Relaxed structures: amorphous SiO2/HfO2 with an oxide layer of 75% Ag and 25% Ge

Each slab has the added oxide between SiO2 below and HfO2 above. Learned potentials melted, quenched and relaxed it. DFT then relaxed only its middle, for up to 12 steps.

A slab (Ag6Ge2Hf24O103Si24), relaxed in r2SCAN:
159
Lattice="10.5 0 0 0 10.5 0 0 0 29" pbc="T T F"
O 6.726 3.791 5.402
O 4.233 2.712 5.472
O 1.91 1.123 5.862
O 9.252 4.657 5.898
Si 5.255 3.833 6.087
O 4.84 5.424 6.066
O 0.233 6.815 6.215
O 0.331 9.541 6.237
Si 3.357 1.663 6.388
Si 7.985 3.82 6.43
O 4.16 0.255 6.616
O 8.288 2.269 6.749
O 8.543 8.26 6.691
Si 10.364 5.351 6.854
Si 10.164 8.204 6.85
Si 1.011 0.326 6.963
O 1.026 4.237 6.997
O 6.202 9.382 7.09
O 4.175 7.852 7.222
Si 4.406 6.244 7.432
Si 4.647 9.438 7.469
O 10.489 1.35 7.668
O 2.946 2.609 7.669
O 5.408 3.419 7.684
Si 7.622 9.087 7.744
O 7.623 4.59 7.82
O 3.037 5.492 7.822
Si 8.918 1.454 7.987
Si 2.288 4.052 7.998
O 8.337 10.475 8.081
O 1.908 10.267 8.187
O 9.9 5.67 8.386
O 10.433 8.205 8.464
O 5.475 5.844 8.64
Si 6.268 4.406 8.673
O 4.267 9.809 9.01
O 7.386 8.302 9.129
O 8.599 2.178 9.384
Si 10.288 6.881 9.392
O 2.083 4.007 9.626
Si 2.755 9.95 9.577
O 1.135 6.399 10.044
O 6.584 3.785 10.105
O 2.71 8.531 10.419
O 9.202 7.104 10.548
O 2.472 0.635 10.607
Si 7.989 3.09 10.582
Si 7.802 7.927 10.642
Si 1.815 5.143 10.774
O 9.066 4.196 11.005
Ag 1.184 2.244 11.124
O 6.679 6.975 11.343
O 3.059 5.972 11.426
O 8.106 9.184 11.637
Si 2.724 7.564 11.718
O 7.588 2.166 11.849
O 0.901 4.371 11.871
O 1.21 7.774 12.3
Ge 9.687 4.699 12.642
Ag 2.684 0.216 12.65
Si 6.854 6.445 12.884
O 3.743 7.952 12.95
O 8.223 5.65 13.022
Si 7.97 2.288 13.426
O 5.678 5.465 13.436
O 4.322 3.079 13.486
O 9.381 3.142 13.508
Hf 8.236 9.332 13.574
Ag 0.708 1.906 13.832
O 6.915 7.831 13.771
O 0.06 5.657 13.919
Ge 0.591 7.301 13.856
O 8.116 0.78 13.979
Si 5.506 4.016 14.123
O 6.877 3.18 14.217
O 9.864 8.49 14.189
Si 3.381 8.153 14.551
O 2.959 9.747 14.564
O 2.055 3.51 14.887
O 1.995 7.338 14.913
Si 3.528 2.981 14.96
O 3.74 1.449 15.511
O 1.065 0.759 15.593
O 4.693 4.061 15.602
O 4.482 7.905 15.661
Si 2.553 0.297 15.782
Ag 7.072 7.973 15.983
Ag 1.392 5.034 16.139
Ag 9.909 1.035 17.21
O 2.979 10.211 17.228
O 8.216 9.165 17.337
O 8.764 2.962 17.528
O 3.326 6.097 17.579
O 5.826 6.193 17.591
O 8.509 6.232 17.616
O 5.841 2.684 17.741
O 3.25 2.779 17.665
O 0.544 6.261 17.676
O 0.445 9.464 17.671
O 5.535 9.747 17.708
Hf 4.567 7.83 17.772
Hf 4.572 1.056 18.028
Hf 4.547 4.443 17.999
Hf 9.608 4.601 18.098
Hf 9.71 7.958 18.087
O 8.271 0.845 19.134
Hf 7.341 2.597 19.123
Hf 1.999 6.252 19.147
O 3.031 8.11 19.055
Hf 7.164 9.702 19.084
Hf 1.76 9.802 19.104
Hf 7.124 6.247 19.198
Hf 2.019 2.654 19.294
O 3.183 0.921 19.459
O 0.585 4.304 19.48
O 3.115 4.494 19.501
O 5.76 7.887 19.546
O 5.825 0.971 19.639
O 0.682 1.081 19.583
O 5.79 4.54 19.607
O 8.308 4.499 19.552
O 8.338 7.977 19.572
O 0.582 7.916 19.679
O 1.726 2.717 21.287
O 6.976 2.72 21.286
O 1.723 6.207 21.288
O 6.975 6.21 21.288
O 1.722 9.708 21.284
O 6.971 9.713 21.282
O 4.448 2.71 21.486
O 9.697 2.711 21.48
O 4.446 6.207 21.487
O 9.696 6.21 21.484
O 4.443 9.706 21.48
O 9.695 9.711 21.474
Hf 0.309 0.961 21.766
Hf 5.557 0.957 21.768
Hf 0.312 4.46 21.77
Hf 5.562 4.46 21.774
Hf 0.308 7.96 21.767
Hf 5.557 7.957 21.77
Hf 2.973 2.707 22.874
Hf 8.224 2.709 22.87
Hf 2.972 6.205 22.875
Hf 8.224 6.21 22.873
Hf 2.971 9.704 22.871
Hf 8.223 9.71 22.866
O 1.675 0.961 23.24
O 6.926 0.963 23.239
O 1.679 4.46 23.248
O 6.93 4.463 23.249
O 1.675 7.957 23.243
O 6.927 7.964 23.241
O 4.116 0.952 23.293
O 9.368 0.957 23.291
O 4.121 4.455 23.3
O 9.371 4.458 23.294
O 4.117 7.957 23.298
O 9.368 7.963 23.292

A slab (Ag6Ge2Hf24O103Si24), relaxed in r2SCAN:
159
Lattice="10.5 0 0 0 10.5 0 0 0 29" pbc="T T F"
O 2.177 1.953 5.091
O 4.917 3.121 5.353
O 10.025 1.533 5.509
O 7.594 2.522 5.605
O 1.139 9.95 5.611
O 7.888 10.375 5.738
Si 1.027 1.058 5.869
Si 3.613 2.255 5.864
O 4.228 0.771 6.037
O 7.317 7.693 6.135
Si 8.544 1.323 6.153
Si 6.32 3.353 6.19
O 6.665 4.953 6.197
O 0.892 7.412 6.349
O 9.104 5.886 6.47
O 3.289 8.769 6.489
O 0.946 4.78 6.691
Si 1.653 8.799 6.658
Si 7.343 9.203 6.738
Si 7.544 6.204 6.777
Si 0.102 6.146 6.999
Si 4.272 9.977 7.007
O 5.803 9.532 7.13
O 3.107 3.1 7.164
O 1.308 1.248 7.474
O 6.145 2.661 7.668
Si 2.081 4.221 7.699
O 8.712 1.345 7.798
O 8.376 9.32 8.018
O 3.034 5.487 8.055
O 1.35 9.315 8.199
O 3.615 0.023 8.392
O 7.179 6.339 8.356
Si 2.012 0.276 8.586
O 10.498 6.438 8.579
Si 8.544 0.18 8.922
O 1.162 3.439 8.916
Si 5.703 2.75 9.225
O 4.623 3.898 9.483
Si 3.824 5.318 9.534
O 4.981 6.432 9.648
O 9.946 1.076 9.696
Ag 10.222 8.355 9.652
O 5.112 1.384 9.85
Si 6.579 6.537 9.841
Si 0.145 2.61 9.973
O 7.103 2.991 9.973
O 1.942 0.398 10.133
O 7.671 0.035 10.236
O 9.513 3.713 10.42
O 7.457 5.48 10.668
Ag 0.562 5.982 10.659
O 6.693 7.869 10.747
O 2.863 5.385 10.801
Si 7.974 3.979 10.885
O 1.101 2.428 11.305
Si 4.922 0.81 11.36
O 4.954 9.682 11.507
Si 1.942 1.072 11.594
Si 7.665 0.389 11.854
O 3.521 1.392 11.952
O 6.314 1.274 12.101
Si 6.093 8.61 12.079
Ag 0.951 8.461 12.213
O 8.948 1.166 12.384
O 7.699 3.763 12.439
O 7.394 9.473 12.582
O 1.312 10.496 12.588
Ag 2.924 4.314 12.698
O 0.983 6.314 12.819
Ag 3.382 7.027 12.782
O 5.508 7.755 13.325
Ge 6.861 3.157 13.825
O 5.211 2.693 13.936
Ag 2.871 9.659 13.888
Si 9.42 1.471 13.956
O 0.293 2.304 14.019
Si 0.176 6.433 14.238
O 10.13 7.975 14.25
O 9.477 5.387 14.5
O 8.196 2.345 14.616
O 9.383 0.037 14.665
O 2.937 3.893 14.796
O 6.574 4.514 15.007
O 4.546 9.693 15.212
Ge 9.27 8.986 15.411
Hf 1.569 2.559 15.548
O 1.205 6.277 15.505
O 7.678 8.301 15.466
O 1.992 0.545 15.566
Hf 5.707 8.135 15.601
Hf 4.685 3.459 15.77
Hf 8.23 5.022 16.03
O 5.945 1.817 16.456
O 4.827 6.624 16.583
O 0.051 1.75 16.69
O 3.393 2.233 16.678
Hf 4.316 0.371 16.881
O 10.167 9.131 16.892
O 0.89 4.146 17.043
Si 0.737 5.78 16.98
O 9.653 6.136 17.233
Hf 1.099 0.007 17.256
O 8.4 3.548 17.324
O 7.224 6.109 17.348
O 5.787 9.271 17.339
O 5.378 4.02 17.672
O 2.898 9.858 17.812
O 1.499 6.69 18.079
Hf 6.746 2.45 18.159
Hf 10.162 2.795 18.349
Hf 5.39 5.929 18.383
O 5.308 0.884 18.806
O 1.208 1.352 18.806
O 8.558 1.538 18.792
Hf 8.452 6.123 19.058
O 4.289 7.665 19.198
Hf 5.722 9.102 19.292
O 10.016 4.719 19.44
O 3.451 5.169 19.439
O 7.006 7.608 19.373
O 6.98 4.831 19.473
Hf 2.544 6.846 19.651
O 6.775 2.404 20.371
O 3.341 2.474 20.405
O 10.349 2.468 20.473
O 6.835 10.281 20.605
O 3.42 10.402 20.655
O 10.301 10.471 20.702
Hf 1.631 1.388 20.812
Hf 4.987 1.448 20.879
Hf 8.642 1.379 20.874
O 1.596 5.863 21.248
O 5.098 5.862 21.242
O 8.611 5.859 21.247
Hf 3.368 4.329 21.445
Hf 6.873 4.326 21.444
Hf 10.368 4.325 21.446
O 1.617 3.34 21.943
O 5.118 3.342 21.942
O 1.601 8.433 21.924
O 5.107 8.435 21.913
O 8.601 8.429 21.927
O 8.617 3.336 21.952
Hf 3.348 9.534 22.462
Hf 6.849 9.534 22.473
Hf 10.347 9.532 22.472
O 1.607 0.37 22.627
O 5.105 0.37 22.629
O 8.608 0.366 22.645
Hf 5.105 6.77 23.048
Hf 1.604 6.765 23.053
Hf 8.607 6.762 23.055
O 3.357 5.515 23.185
O 6.858 5.517 23.183
O 10.358 5.511 23.192
O 3.36 7.956 23.765
O 6.847 7.955 23.773
O 10.353 7.952 23.773

A slab (Ag6Ge2Hf24O103Si24), relaxed in r2SCAN:
159
Lattice="10.5 0 0 0 10.5 0 0 0 29" pbc="T T F"
O 7.251 0.693 5.404
O 0.292 7.362 5.434
O 4.544 0.043 5.487
O 9.718 9.804 5.519
O 3.735 7.748 5.629
O 1.915 9.595 5.559
O 5.562 2.706 5.877
O 0.119 4.393 5.852
Si 5.759 1.071 6.041
Si 0.486 8.895 6.004
Si 3.477 9.357 6.01
Si 8.717 0.44 6.136
O 9.642 1.796 6.134
O 4.323 5.068 6.134
Si 0.344 5.976 6.331
Si 3.5 6.407 6.591
Si 5.507 4.121 6.749
Si 10.071 3.192 6.846
O 1.92 6.02 6.809
O 6.832 5.11 6.881
O 9.479 6.137 7.261
O 5.866 0.78 7.637
O 8.721 3.647 7.611
O 0.529 8.757 7.638
O 3.595 9.379 7.638
O 8.28 10.356 7.607
Si 8.234 5.179 7.748
O 4.152 6.838 8.018
O 6.113 8.684 8.023
O 0.654 3.058 8.062
O 5.189 3.599 8.257
Si 6.819 10.139 8.29
Si 4.563 8.34 8.442
O 0.574 0.648 8.634
Si 0.458 9.596 9.01
Si 0.594 2.108 9.346
O 7.905 5.664 9.262
Si 5.17 3.092 9.798
O 9.639 9.187 9.843
O 4.362 8.863 9.93
O 6.936 10.233 9.904
O 1.701 9.172 9.964
O 4.215 1.824 10.205
O 1.842 2.627 10.203
O 9.802 2.202 10.313
O 6.595 2.742 10.541
O 4.643 4.368 10.622
Si 8.215 5.756 10.859
Si 2.902 1.943 11.198
O 9.204 4.564 11.273
O 4.364 6.733 11.264
O 9.004 7.114 11.288
Si 4.412 8.297 11.422
Si 9.507 8.646 11.365
Si 1.835 9.502 11.548
Si 6.862 9.903 11.484
O 6.786 5.659 11.632
O 2.186 0.571 11.701
Si 9.6 3.048 11.695
Si 5.177 5.443 11.685
O 5.85 8.748 11.992
Si 6.76 2.252 12.102
O 8.334 9.528 12.059
O 3.091 8.747 12.226
O 0.402 8.984 12.159
O 6.369 0.701 12.269
O 8.321 2.404 12.487
O 3.305 2.779 12.501
O 0.4 3.011 12.629
O 5.839 2.943 13.217
O 4.605 5.085 13.163
Si 4.33 3.502 13.533
Ag 0.029 4.705 13.955
Ag 8.766 0.231 14.338
Ag 0.4 1.921 14.439
O 8.826 5.672 14.642
O 3.757 3.422 14.987
O 9.41 8.685 15.008
Ge 8.778 7.119 15.589
Ag 5.246 5.971 15.661
O 2.312 9.571 15.747
O 0.031 0.723 16.047
Ag 8.906 3.807 16.124
O 7.186 7.004 16.345
Hf 0.431 9.158 16.484
O 4.044 1.46 16.743
O 10.125 7.125 16.749
O 3.51 5.42 16.914
Hf 3.291 3.367 16.983
Ge 3.197 10.454 16.973
O 1.431 2.903 17.496
O 4.433 9.542 17.787
O 8.747 2.37 17.899
O 5.771 4.455 17.912
O 9.618 9.851 17.902
O 1.57 8.003 18.038
O 1.743 0.116 18.064
Ag 6.106 1.258 18.142
Hf 10.475 1.396 18.08
O 8.724 5.099 18.182
Hf 6.87 6.188 18.251
O 1.452 5.45 18.482
Hf 3.168 6.609 18.541
Hf 10.226 6.574 18.746
O 5.245 7.246 18.776
O 8.257 7.538 18.95
O 3.506 3.053 19.052
Hf 8.646 3.67 19.643
O 0.014 2.71 19.728
Hf 5.312 3.817 19.744
Hf 1.651 3.902 19.685
Hf 4.907 9.134 19.708
Hf 1.656 9.315 19.735
Hf 8.788 9.295 19.698
O 6.865 2.605 19.857
O 6.845 10.008 19.939
O 3.194 8 20.044
O 10.42 0.137 20.133
O 3.439 5.286 20.137
O 10.475 8.055 20.072
O 6.89 5.235 20.161
O 3.423 10.486 20.213
O 10.268 5.165 20.251
O 1.643 4.076 21.829
O 5.142 4.074 21.827
O 8.639 4.076 21.83
O 1.644 9.326 21.826
O 5.141 9.323 21.827
O 8.639 9.326 21.824
O 5.141 1.35 22.022
O 1.643 1.353 22.021
O 8.641 1.352 22.021
O 1.641 6.601 22.02
O 5.141 6.598 22.021
O 8.641 6.601 22.021
Hf 3.391 0.235 22.313
Hf 6.891 0.235 22.312
Hf 10.391 0.238 22.308
Hf 3.39 5.485 22.31
Hf 6.89 5.485 22.312
Hf 10.39 5.486 22.313
Hf 1.643 2.821 23.413
Hf 5.142 2.82 23.41
Hf 8.642 2.821 23.412
Hf 1.642 8.071 23.409
Hf 5.142 8.069 23.411
Hf 8.642 8.071 23.408
O 3.391 1.671 23.839
O 6.892 1.671 23.838
O 10.391 1.673 23.837
O 3.392 4.112 23.783
O 6.889 4.112 23.785
O 10.391 4.114 23.785
O 3.39 6.921 23.835
O 6.891 6.921 23.837
O 10.391 6.924 23.836
O 3.391 9.362 23.784
O 6.892 9.362 23.783
O 10.39 9.364 23.778

A slab (Ag6Ge2Hf24O103Si24), relaxed in r2SCAN:
159
Lattice="10.5 0 0 0 10.5 0 0 0 29" pbc="T T F"
O 6.674 5.241 5.447
O 9.338 4.465 5.588
O 5.724 2.921 5.691
O 8.583 6.984 5.676
O 5.652 0.36 5.821
O 3.814 4.537 5.902
O 0.122 8.522 5.919
O 7.84 9.416 5.915
O 0.932 2.723 5.963
Si 5.435 4.437 6.146
Si 8.158 5.497 6.077
O 5.369 8.294 6.067
O 1.144 0.239 6.162
O 3.397 1.702 6.254
O 3.029 6.829 6.283
Si 9.041 8.372 6.333
Si 5.002 1.686 6.437
Si 0.051 3.935 6.541
Si 6.322 9.556 6.481
Si 1.845 1.586 6.664
O 1.177 5.092 6.763
O 2.973 9.179 6.808
Si 1.333 9.261 6.765
Si 2.759 5.348 6.865
Si 4.019 7.942 6.899
O 5.596 4.886 7.708
O 8.157 5.403 7.704
O 9.838 3.473 7.936
O 5.412 1.902 7.982
O 8.956 8.503 7.955
O 6.14 9.698 8.099
O 1.737 1.59 8.284
O 4.577 7.365 8.335
O 0.969 8.95 8.322
O 3.217 5.222 8.447
Si 8.679 4.283 8.754
Si 4.744 5.787 8.761
O 9.903 0.354 9.017
Si 9.995 9.21 8.967
O 7.448 3.324 9.213
Si 6.168 2.377 9.309
Si 0.809 1.047 9.503
Si 6.291 10.002 9.681
O 6.761 1.026 9.902
O 9.149 4.883 10.197
O 5.44 5.693 10.187
O 5.168 3.085 10.361
O 1.663 10.456 10.357
O 0.238 2.184 10.524
O 10.23 8.71 10.504
O 7.513 9.311 10.53
O 4.904 9.806 10.531
O 2.166 7.732 11.143
Si 1.256 9.019 11.117
Si 5.524 4.419 11.223
Si 8.611 4.697 11.727
O 7.038 4.345 11.809
Si 10.084 1.917 11.984
Si 7.82 10.001 12.007
O 8.972 0.697 12.062
Si 4.78 10.178 12.127
O 4.436 4.712 12.321
O 3.502 0.712 12.4
O 9.383 3.364 12.423
O 6.363 0.162 12.515
O 8.877 6.061 12.55
Ag 4.557 6.865 12.711
O 1.241 9.607 12.673
O 0.879 1.653 12.97
O 8.187 8.733 12.95
Si 2.022 0.449 13.131
Ag 1.823 6.825 13.06
O 4.522 8.972 13.155
Si 8.508 7.269 13.626
Ag 3.537 3.726 13.838
O 9.893 7.539 14.446
O 7.274 6.792 14.542
O 2.356 0.326 14.717
Ag 9.209 3.236 14.799
Ag 5.834 9.455 14.814
O 1.65 6.053 15.152
O 4.496 6.601 15.216
Ag 3.058 8.53 15.243
O 2.84 3.401 15.743
Ge 0.055 6.522 15.713
O 9.501 5.16 15.915
Hf 2.479 1.535 16.297
Hf 6.202 6.859 16.275
Hf 3.318 5.385 16.367
O 7.134 8.829 16.375
O 8.315 3.094 16.98
O 5.279 5.078 17.077
O 0.86 1.326 17.255
O 3.006 7.206 17.304
O 0.02 7.323 17.253
O 3.805 0.673 17.413
O 7.773 6.497 17.534
O 8.987 0.204 17.702
Hf 8.866 4.825 17.854
Ge 7.796 9.402 17.864
O 3.104 4.339 18.218
Hf 7.83 1.771 18.295
O 5.949 2.349 18.334
O 0.225 4.43 18.296
O 5.618 7.624 18.297
O 6.614 10.487 18.626
Hf 5.089 4.088 18.947
Hf 4.765 0.703 19.116
Hf 0.29 0.858 19.101
Hf 3.622 7.519 19.086
O 7.024 4.787 19.184
Hf 0.139 7.502 19.209
O 8.387 8.448 19.207
O 0.64 9.404 19.336
Hf 7.041 6.791 19.465
Hf 1.613 4.179 19.561
O 1.79 6.434 19.589
O 9.159 2.127 19.702
O 1.507 2.237 19.732
O 9.161 6.074 19.766
O 3.935 9.411 19.762
O 4.093 2.443 19.866
O 4.49 5.881 19.87
O 0.167 0.609 21.433
O 5.416 0.6 21.428
O 0.161 4.118 21.43
O 5.41 4.104 21.424
O 0.169 7.623 21.44
O 5.417 7.599 21.431
O 2.886 0.607 21.625
O 8.136 0.608 21.629
O 2.881 4.107 21.616
O 8.133 4.113 21.623
O 2.887 7.609 21.628
O 8.139 7.612 21.635
Hf 3.997 2.358 21.905
Hf 9.246 2.362 21.91
Hf 4.001 5.856 21.907
Hf 9.251 5.862 21.919
Hf 4.002 9.357 21.912
Hf 9.255 9.362 21.924
Hf 1.413 0.611 23.018
Hf 6.662 0.605 23.016
Hf 1.413 4.11 23.013
Hf 6.659 4.106 23.012
Hf 1.419 7.612 23.023
Hf 6.664 7.604 23.02
O 0.113 2.369 23.384
O 2.557 2.361 23.435
O 5.362 2.357 23.382
O 7.804 2.358 23.435
O 5.366 5.849 23.385
O 0.12 5.866 23.393
O 2.563 5.856 23.434
O 7.809 5.855 23.444
O 0.118 9.37 23.404
O 2.562 9.362 23.44
O 5.367 9.353 23.389
O 7.809 9.358 23.446

A slab (Ag6Ge2Hf24O103Si24), relaxed in r2SCAN:
159
Lattice="10.5 0 0 0 10.5 0 0 0 29" pbc="T T F"
O 9.456 5.36 5.403
O 6.75 5.894 5.425
O 4.896 7.964 5.399
O 4.37 0.25 5.7
O 0.571 7.324 5.7
O 1.628 4.806 5.786
O 2.514 9.02 5.801
O 4.18 5.397 5.857
Si 5.356 6.507 6.018
O 3.513 2.834 6.144
Si 0.357 5.767 6.139
Si 4.083 9.208 6.123
O 6.089 2.103 6.166
Si 8.049 5.33 6.23
O 0.042 10.028 6.154
Si 1.043 8.726 6.36
Si 4.574 1.642 6.518
Si 3.06 4.377 6.458
O 7.927 3.803 6.738
O 8.487 1.21 6.935
Si 7.349 2.369 7.147
Si 9.803 0.37 7.357
O 8.207 6.273 7.55
O 5.62 6.753 7.601
O 4.476 9.098 7.704
O 0.142 5.611 7.759
O 1.114 8.47 7.952
O 4.504 1.344 8.122
O 0.369 1.413 8.062
O 2.906 4.525 8.081
Si 4.758 7.742 8.538
O 9.441 9.755 8.486
O 6.78 2.412 8.683
Si 9.351 6.058 8.664
O 3.315 7.041 8.705
Si 0.017 8.71 9.11
Si 3.115 5.539 9.327
Si 5.62 1.464 9.406
O 9.664 7.408 9.472
Si 0.096 1.763 9.682
O 8.836 5.071 9.83
O 4.935 0.128 10.037
O 0.136 3.337 10.006
O 5.433 8.082 9.973
O 4.365 5.032 10.216
O 9.118 1.255 10.252
O 1.795 5.711 10.268
O 0.852 9.087 10.407
O 1.304 1.147 10.573
O 6.437 1.808 10.852
Si 9.626 4.203 10.949
Si 4.914 9.31 10.927
Ag 3.845 3.271 11.302
Si 8.003 1.776 11.354
O 3.39 8.943 11.371
O 8.53 3.28 11.734
Si 1.796 8.841 11.67
Si 1.459 5.818 11.851
O 10.493 5.12 11.98
Ag 4.957 6.266 11.977
O 5.942 9.465 12.146
Si 1.469 1.13 12.199
O 1.438 7.411 12.34
O 3.099 1.464 12.377
O 7.909 0.732 12.632
O 1.391 10.042 12.697
O 2.663 5.253 12.761
O 0.49 2.063 12.961
Si 6.535 0.054 13.228
O 5.513 1.327 13.359
Si 3.961 1.294 13.774
O 4.689 7.447 13.995
Ag 6.68 6.746 14.141
O 8.474 5.763 14.493
O 3.608 10.428 14.549
O 3.604 2.593 14.615
Hf 2.975 6.254 14.577
O 6.466 9.772 14.639
Ag 0.038 2.976 14.739
O 1.12 5.813 14.991
Ag 1.044 9.415 14.998
Ag 7.241 4.155 15.137
O 4.18 4.972 15.361
Hf 4.689 9.007 15.396
Hf 9.86 5.941 15.826
O 2.949 7.919 15.822
Si 4.198 3.447 15.852
O 10.065 8.049 15.994
O 5.755 3.019 16.196
O 9.946 3.945 16.522
O 3.147 3.237 17.053
O 4.601 9.283 17.38
O 9.028 6.607 17.72
Ge 10.334 8.086 17.74
O 1.291 9.289 17.724
O 8.245 1.302 17.82
O 4.389 6.549 17.767
O 0.981 1.59 17.882
O 1.179 6.775 17.9
Hf 3.019 8.017 17.983
O 4.726 1.39 18.06
Hf 6.549 2.466 18.054
Hf 9.845 2.68 18.096
O 7.863 3.902 18.457
Ge 3.566 2.783 18.698
O 9.685 9.258 18.948
O 5.161 3.704 18.959
Hf 1.234 0.202 19.246
O 10.246 4.205 19.331
O 2.819 4.26 19.435
Hf 4.684 5.61 19.413
Hf 8.423 5.609 19.38
O 6.592 9.394 19.357
Hf 4.872 10.362 19.351
Hf 8.194 0.02 19.486
Hf 1.24 5.522 19.519
O 3.062 9.482 19.487
O 2.926 1.549 19.844
O 6.565 6.33 19.84
O 9.957 1.312 19.914
O 6.573 1.438 19.891
O 2.985 6.798 19.911
O 10.064 6.691 20.03
O 1.265 0.252 21.562
O 4.775 0.253 21.563
O 8.266 0.251 21.566
O 1.266 5.503 21.562
O 4.772 5.503 21.564
O 8.266 5.5 21.566
O 1.265 2.776 21.755
O 4.768 2.778 21.757
O 8.265 2.776 21.762
O 1.267 8.027 21.754
O 4.77 8.027 21.758
O 8.268 8.026 21.76
Hf 3.017 1.663 22.046
Hf 10.015 1.661 22.049
Hf 3.018 6.913 22.046
Hf 6.519 6.911 22.05
Hf 10.016 6.912 22.048
Hf 6.516 1.66 22.051
Hf 1.267 4.247 23.144
Hf 4.768 4.247 23.146
Hf 8.266 4.247 23.149
Hf 1.269 9.497 23.145
Hf 4.771 9.497 23.147
Hf 8.269 9.496 23.149
O 3.018 0.29 23.515
O 6.518 0.287 23.525
O 10.017 0.289 23.521
O 3.016 5.539 23.516
O 6.516 5.537 23.523
O 10.015 5.539 23.52
O 3.015 3.099 23.57
O 6.514 3.096 23.576
O 10.018 3.099 23.573
O 3.018 8.349 23.571
O 6.519 8.346 23.576
O 10.02 8.349 23.572

A slab (Ag6Ge2Hf24O103Si24), relaxed in r2SCAN:
159
Lattice="10.5 0 0 0 10.5 0 0 0 29" pbc="T T F"
O 3.771 7.743 5.432
O 9.585 5.311 5.535
O 9.933 0.17 5.71
O 9.465 2.635 5.658
O 1.26 6.575 5.709
O 5.697 9.625 5.712
O 1.648 9.165 5.809
O 7.476 1.032 6.072
Si 2.315 7.725 6.128
O 9.752 8.157 6.088
O 6.062 6.858 6.203
Si 5.131 8.196 6.218
Si 10.224 6.617 6.273
Si 9.016 1.282 6.426
O 4.958 1.707 6.409
Si 0.182 9.459 6.425
Si 6.038 0.501 6.535
Si 9.757 3.975 6.463
O 5.662 4.224 6.777
O 0.708 3.971 7.18
Si 4.71 3.021 7.347
O 3.136 3.356 7.375
Si 5.891 5.716 7.377
O 8.655 4.036 7.652
O 2.402 7.455 7.738
O 9.818 6.382 7.845
O 4.741 8.423 7.789
O 9.345 1.273 8.047
O 0.458 9.829 8.001
O 6.136 0.165 8.095
Si 1.774 3.389 8.245
O 4.539 5.926 8.268
O 7.151 5.95 8.366
Si 8.667 5.42 8.486
Si 3.788 7.325 8.545
O 1.317 1.88 8.676
Si 0.189 0.711 8.835
O 5.104 2.772 8.891
O 2.074 4.084 9.701
Si 6.115 10.442 9.697
O 9.04 5.405 10.067
O 3.377 7.484 10.139
O 4.998 9.344 10.091
O 7.618 9.998 10.124
O 0.151 0.353 10.395
Si 5.615 2.757 10.435
O 5.639 1.136 10.672
O 7.001 3.364 10.845
Si 2.694 3.332 11.042
O 8.843 7.891 10.984
Si 3.793 8.851 11.009
O 2.46 9.759 11.05
O 2.122 1.843 11.219
O 4.285 3.377 11.184
Ag 1.509 6.404 11.228
Si 8.762 6.312 11.38
Si 1.402 0.424 11.45
Si 8.101 9.251 11.497
Ag 8.151 1.859 11.869
O 7.384 5.973 12.16
O 6.761 8.819 12.245
O 2.125 4.227 12.289
O 10.037 6.069 12.406
O 8.933 10.287 12.442
O 4.253 8.537 12.505
O 0.812 0.214 12.935
Si 5.64 8.689 13.384
Si 6.907 5.9 13.725
Si 2.205 3.609 13.8
O 9.393 8.383 13.814
Si 10.023 9.919 13.82
O 2.649 2.071 13.882
Ge 9.802 6.698 14.104
O 5.962 7.245 14.086
Ag 4.402 0.947 14.169
O 5.805 4.862 14.217
O 5.727 9.867 14.439
O 0.753 3.432 14.537
O 8.291 5.964 14.585
O 9.575 0.677 14.819
O 2.97 4.58 14.821
O 0.811 6.534 14.896
O 3.473 7.739 14.971
O 0.798 9.511 15.015
Hf 1.056 1.327 15.19
Hf 4.408 6.043 15.286
Hf 1.83 8.053 15.996
O 2.655 0.611 16.068
Hf 1.265 4.421 16.367
Ag 6.327 9.906 16.458
O 9.966 5.053 16.586
O 2.609 6.102 16.817
O 0.734 2.425 16.912
O 5.423 6.31 16.877
Ag 9.184 10.484 16.95
O 0.524 7.605 17.625
Ge 2.937 0.214 17.733
O 2.674 8.961 17.719
O 2.854 3.624 17.847
O 8.018 7.14 17.857
O 6.374 3.677 18.146
O 4.385 1.032 18.188
Hf 9.715 6.088 18.243
O 6.942 9.909 18.419
Hf 6.431 5.774 18.461
Hf 2.776 5.676 18.742
O 1.501 0.439 18.772
O 0.888 4.763 18.75
O 9.645 9.688 18.942
Hf 1.119 2.594 19.007
Hf 4.562 2.946 19.116
O 8.312 4.916 19.168
O 4.572 5.054 19.258
Hf 0.913 8.793 19.277
Hf 7.968 8.564 19.36
Hf 7.878 3.022 19.453
O 9.711 2.226 19.673
Ag 5.124 9.775 19.733
O 2.409 7.267 19.84
O 6.374 7.203 19.883
O 9.828 7.364 19.912
O 6.218 2.014 19.965
O 2.799 2.294 19.979
O 0.961 3.353 21.53
O 4.467 3.352 21.524
O 7.965 3.353 21.527
O 0.966 8.604 21.54
O 4.468 8.605 21.54
O 7.969 8.607 21.541
O 0.965 0.826 21.727
O 4.466 0.825 21.727
O 7.966 0.826 21.735
O 0.967 6.078 21.728
O 4.467 6.078 21.723
O 7.966 6.081 21.729
Hf 2.716 1.942 22.01
Hf 6.215 1.941 22.012
Hf 9.715 1.944 22.016
Hf 2.717 7.195 22.021
Hf 6.216 7.196 22.02
Hf 9.717 7.196 22.022
Hf 0.965 4.607 23.114
Hf 4.466 4.605 23.109
Hf 7.964 4.605 23.112
Hf 0.966 9.86 23.123
Hf 4.465 9.86 23.124
Hf 7.966 9.858 23.127
O 2.715 0.509 23.545
O 6.212 0.507 23.548
O 9.717 0.509 23.549
O 2.717 3.314 23.48
O 6.214 3.311 23.481
O 9.712 3.313 23.487
O 2.717 5.754 23.542
O 6.213 5.753 23.541
O 9.715 5.754 23.542
O 2.716 8.566 23.494
O 6.217 8.563 23.496
O 9.719 8.566 23.497
